Trigonal Ac2SiCl2 from first principles

This crystal was modelled from Ac2SiBr2 (P-3m1; itself a constructed crystal) by replacing Br by Cl.

How was it computed?
We optimised the atoms and lattice with plane-wave rev-vdW-DF2 in VASP, keeping the symmetry. We then ran the hybrid SCAN0 (VASP) on the result. For comparison we relaxed it with the machine-learned potential SevenNet-0+D3(BJ).

Computing times, on virtual CPUs of a shared Intel Xeon server
Method | k-points | One run
rev-vdW-DF2 (VASP) | 6×6×3 | 59 s on 1 CPU
TASK (VASP) | 6×6×3 | 94 s on 1 CPU
SCAN0 (VASP) | 4×4×2 | 1.9 min on 4 CPUs
SevenNet-0+D3(BJ) | n/a | under 1 s on 1 CPU
One run is the wall time to compute the 5-atom cell from scratch, at fixed geometry with those k-points, plus any analysis of its bands, orbitals and charges, which differs between methods.

Spin-orbit coupling is left out of the properties listed below, though the crystal holds Ac. SCAN0 is a global hybrid on the meta-GGA SCAN. SCAN0 typically makes a semiconductor's gap 0.7 eV too wide.

Where are the atoms?
data_Ac2SiCl2
_symmetry_space_group_name_H-M 'P-3m1'
_symmetry_Int_Tables_number 164
_cell_length_a 4.68
_cell_length_b 4.68
_cell_length_c 8.199
_cell_angle_alpha 90
_cell_angle_beta 90
_cell_angle_gamma 120
loop_
_atom_site_label
_atom_site_fract_x
_atom_site_fract_y
_atom_site_fract_z
Si1 0 0 0
Cl1 0.6667 0.3333 0.3824
Ac1 0.3333 0.6667 0.2086

What does the calculation predict?
Property | Method and value
Band gap (eV) | rev-vdW-DF2 gives 0.51, SCAN0 gives 1.80
Formation energy (eV/atom) | rev-vdW-DF2 gives −1.705, SevenNet-0+D3(BJ) gives −1.614
Volume per atom (Å³) | rev-vdW-DF2 gives 31.10, SevenNet-0+D3(BJ) gives 29.77
Bulk modulus (GPa) | rev-vdW-DF2 gives 48, SevenNet-0+D3(BJ) gives 49
Harmonic-mean electron mass (m_e) | rev-vdW-DF2 gives 0.305
Shear modulus (GPa) | rev-vdW-DF2 gives 24, SevenNet-0+D3(BJ) gives 17

In rev-vdW-DF2 the gap is nearly direct; the valence edge is mainly Si p and Ac d; the conduction edge is mainly Ac d. TASK in the program VASP disagrees on the harmonic-mean electron mass, giving 0.413 m_e.

What is known of its stability?
At 0 K, rev-vdW-DF2 finds no imaginary vibration at the zone centre.